Relaxed structures: Pm-3m ScAl3(100) on Pm-3m LaZn(110)

6 cells of ScAl3(100) on 5 of LaZn(110), with [012] along [1-1-2]; the film is strained by +2.4% and −3.5% in the plane and +0.5% along its normal. The learned potential PET-MAD placed the film on the substrate, for up to three pairs of terminations. DFT then relaxed up to 6 Å on each side of the interface, with the rest of the substrate held and the rest of the film rigid, and the same atoms of each slab alone.

The strained slab of Pm-3m ScAl3(100) alone (54 Al and 18 Sc atoms), relaxed in r2SCAN+rVV10:
72
Lattice="-7.4728 5.2841 0 -3.7364 -10.5681 0 0 0 24" pbc="T T F"
Al -5.514 -7.758 6.844
Al -7.382 -4.235 6.844
Al -3.646 -2.473 6.844
Al -9.251 -0.712 6.844
Al -5.514 1.049 6.844
Al -7.382 4.572 6.844
Al -8.319 -6.876 6.854
Al -4.582 -5.114 6.854
Al -10.187 -3.353 6.854
Al -6.45 -1.592 6.854
Al -2.714 0.17 6.854
Al -8.318 1.931 6.854
Al -3.649 -6.878 8.903
Al -9.253 -5.117 8.903
Al -5.517 -3.356 8.903
Al -1.781 -1.594 8.903
Al -7.385 0.167 8.903
Al -3.649 1.928 8.903
Sc -4.582 -9.52 8.968
Sc -6.451 -5.997 8.968
Sc -2.714 -4.236 8.968
Sc -8.319 -2.474 8.968
Sc -4.582 -0.713 8.968
Sc -6.451 2.81 8.968
Al -5.516 -7.76 11
Al -8.318 -6.878 10.998
Al -4.582 -5.116 10.998
Al -7.384 -4.237 11
Al -10.186 -3.355 10.998
Al -3.647 -2.476 11
Al -6.45 -1.594 10.998
Al -9.252 -0.714 11
Al -2.713 0.168 10.998
Al -5.516 1.047 11
Al -8.318 1.929 10.998
Al -7.384 4.57 11
Sc -4.58 -9.519 13.044
Al -3.645 -6.878 13.047
Sc -6.448 -5.997 13.044
Al -9.25 -5.117 13.047
Sc -2.712 -4.235 13.044
Al -5.513 -3.356 13.047
Sc -8.316 -2.474 13.044
Al -1.777 -1.594 13.047
Sc -4.58 -0.713 13.044
Al -7.382 0.167 13.047
Al -3.645 1.928 13.047
Sc -6.448 2.81 13.044
Al -5.513 -7.755 15.119
Al -8.317 -6.874 15.121
Al -4.58 -5.113 15.121
Al -7.381 -4.232 15.119
Al -10.185 -3.351 15.121
Al -3.645 -2.471 15.119
Al -6.449 -1.59 15.121
Al -9.249 -0.709 15.119
Al -2.712 0.171 15.121
Al -5.513 1.052 15.119
Al -8.317 1.933 15.121
Al -7.381 4.575 15.119
Sc -4.583 -9.516 17.14
Sc -6.451 -5.993 17.14
Sc -2.715 -4.232 17.14
Sc -8.319 -2.47 17.14
Sc -4.583 -0.709 17.14
Sc -6.451 2.814 17.14
Al -3.647 -6.872 17.156
Al -9.252 -5.111 17.156
Al -5.515 -3.349 17.156
Al -1.779 -1.588 17.156
Al -7.383 0.173 17.156
Al -3.647 1.935 17.156

The interface (54 Al, 25 La, 18 Sc and 25 Zn atoms), relaxed in r2SCAN+rVV10:
122
Lattice="-7.4728 5.2841 0 -3.7364 -10.5681 0 0 0 38.4" pbc="T T F"
La -7.474 -5.299 7.489
La -3.737 -5.299 7.489
La -7.474 -0.015 7.489
La -3.737 -0.015 7.489
La -7.474 5.269 7.489
Zn -5.6 -7.942 7.621
Zn -9.337 -2.658 7.621
Zn -5.6 -2.658 7.621
Zn -1.864 -2.658 7.621
Zn -5.6 2.626 7.621
Zn -9.336 -5.279 9.998
Zn -5.599 -5.279 9.998
Zn -9.336 0.005 9.998
Zn -5.599 0.005 9.998
Zn -1.863 0.005 9.998
La -7.471 -7.926 10.171
La -3.735 -7.926 10.171
La -7.471 -2.642 10.171
La -3.735 -2.642 10.171
La -7.471 2.642 10.171
Zn -5.605 -7.926 12.724
La -7.473 -5.284 12.724
La -3.736 -5.284 12.724
Zn -9.341 -2.642 12.724
Zn -5.605 -2.642 12.724
Zn -1.868 -2.642 12.724
La -7.473 0 12.724
La -3.736 0 12.724
La 0 0 12.724
Zn -5.605 2.642 12.724
Zn -1.946 -5.336 15.244
Zn -5.522 -5.205 15.248
Zn -1.873 0.021 15.188
La -7.394 -7.877 15.257
La -7.551 2.633 15.268
Zn -9.355 -5.333 15.36
Zn -5.592 0.09 15.363
La -3.724 -7.975 15.515
La -3.73 -2.568 15.52
La -7.454 -2.637 15.651
Zn -5.617 2.616 17.693
La -0.177 -0.432 17.822
La -3.6 0.383 17.838
La -7.437 -5.405 17.901
La -3.743 -5.297 17.932
La -7.527 0.062 17.897
Zn -9.557 -2.904 18.393
Zn -5.388 -2.429 18.406
Zn -5.016 -8.034 18.613
Zn -2.432 -2.593 18.614
Sc -7.469 -2.679 20.543
Sc -5.594 2.608 20.57
Sc -3.722 -9.676 20.706
Al -2.816 -7.033 20.724
Al -4.647 -3.605 20.734
Sc -3.723 -0.97 20.703
Al -2.788 1.701 20.748
Sc -5.66 -6.192 20.752
Al -8.446 -5.308 20.849
Sc -1.801 -4.446 20.753
Al -0.924 -1.774 20.751
Al -6.479 -0.047 20.836
Al -9.331 -3.526 22.741
Al -5.598 -1.828 22.739
Al -8.377 -0.937 22.749
Al -1.858 -0.036 22.747
Al -4.672 0.842 22.744
Al -7.435 1.744 22.748
Al -6.518 4.368 22.747
Al -4.666 -7.955 22.755
Al -7.49 -7.103 22.751
Al -3.728 -5.32 22.758
Al -6.55 -4.418 22.752
Al -2.789 -2.685 22.758
Sc -3.731 -9.72 24.815
Al -2.79 -7.078 24.828
Sc -5.596 -6.203 24.811
Al -8.406 -5.317 24.819
Sc -1.857 -4.438 24.809
Al -4.665 -3.562 24.828
Sc -7.464 -2.678 24.827
Al -0.921 -1.798 24.825
Sc -3.723 -0.921 24.816
Al -6.521 -0.04 24.819
Al -2.797 1.726 24.825
Sc -5.595 2.605 24.829
Al -4.661 -7.964 26.873
Al -7.464 -7.081 26.875
Al -3.727 -5.32 26.875
Al -6.529 -4.441 26.873
Al -9.332 -3.559 26.875
Al -2.793 -2.68 26.873
Al -5.595 -1.797 26.875
Al -8.397 -0.918 26.873
Al -1.859 -0.036 26.875
Al -4.661 0.843 26.873
Al -7.464 1.726 26.875
Al -6.529 4.366 26.873
Sc -3.729 -9.723 28.906
Sc -5.597 -6.201 28.906
Sc -1.861 -4.439 28.906
Sc -7.466 -2.678 28.906
Sc -3.729 -0.917 28.906
Sc -5.597 2.606 28.906
Al -2.795 -7.081 28.968
Al -8.399 -5.32 28.968
Al -4.663 -3.559 28.968
Al -0.926 -1.797 28.968
Al -6.531 -0.036 28.968
Al -2.794 1.725 28.968
Al -4.66 -7.961 31.028
Al -7.465 -7.079 31.018
Al -3.729 -5.318 31.018
Al -6.529 -4.438 31.028
Al -9.334 -3.557 31.018
Al -2.792 -2.677 31.028
Al -5.597 -1.795 31.018
Al -8.397 -0.916 31.028
Al -1.861 -0.034 31.018
Al -4.66 0.846 31.028
Al -7.465 1.727 31.018
Al -6.529 4.368 31.028

The strained slab of Pm-3m ScAl3(100) alone (54 Al and 18 Sc atoms), relaxed in r2SCAN+rVV10:
72
Lattice="-7.4728 5.2841 0 -3.7364 -10.5681 0 0 0 24" pbc="T T F"
Sc -3.742 -9.735 6.796
Sc -5.61 -6.213 6.796
Sc -1.873 -4.451 6.796
Sc -7.478 -2.69 6.796
Sc -3.742 -0.929 6.796
Sc -5.61 2.594 6.796
Al -2.808 -7.093 6.927
Al -8.412 -5.332 6.927
Al -4.676 -3.571 6.927
Al -0.939 -1.809 6.927
Al -6.544 -0.048 6.927
Al -2.808 1.713 6.927
Al -4.676 -7.974 8.863
Al -7.478 -7.093 8.869
Al -3.742 -5.332 8.869
Al -6.544 -4.452 8.863
Al -9.346 -3.571 8.869
Al -2.808 -2.69 8.863
Al -5.61 -1.809 8.869
Al -8.412 -0.929 8.863
Al -1.873 -0.048 8.869
Al -4.676 0.832 8.863
Al -7.478 1.713 8.869
Al -6.544 4.355 8.863
Sc -3.741 -9.736 10.942
Sc -5.61 -6.213 10.942
Sc -1.873 -4.452 10.942
Sc -7.478 -2.691 10.942
Sc -3.741 -0.929 10.942
Sc -5.61 2.593 10.942
Al -2.808 -7.094 10.957
Al -8.412 -5.332 10.957
Al -4.676 -3.571 10.957
Al -0.939 -1.81 10.957
Al -6.544 -0.048 10.957
Al -2.807 1.713 10.957
Al -4.675 -7.976 13
Al -7.478 -7.093 13.002
Al -3.742 -5.332 13.002
Al -6.543 -4.453 13
Al -9.346 -3.57 13.002
Al -2.807 -2.692 13
Al -5.61 -1.809 13.002
Al -8.412 -0.93 13
Al -1.873 -0.048 13.002
Al -4.675 0.831 13
Al -7.478 1.714 13.002
Al -6.543 4.354 13
Sc -3.744 -9.735 15.032
Sc -5.612 -6.213 15.032
Sc -1.875 -4.451 15.032
Sc -7.48 -2.69 15.032
Sc -3.744 -0.928 15.032
Sc -5.612 2.594 15.032
Al -2.809 -7.093 15.095
Al -8.413 -5.332 15.095
Al -4.677 -3.571 15.095
Al -0.941 -1.809 15.095
Al -6.545 -0.048 15.095
Al -2.809 1.713 15.095
Al -7.48 -7.091 17.145
Al -3.743 -5.33 17.145
Al -9.348 -3.569 17.145
Al -5.612 -1.807 17.145
Al -1.875 -0.046 17.145
Al -7.48 1.715 17.145
Al -4.675 -7.973 17.155
Al -6.543 -4.45 17.155
Al -2.807 -2.689 17.155
Al -8.411 -0.928 17.155
Al -4.675 0.834 17.155
Al -6.543 4.356 17.155
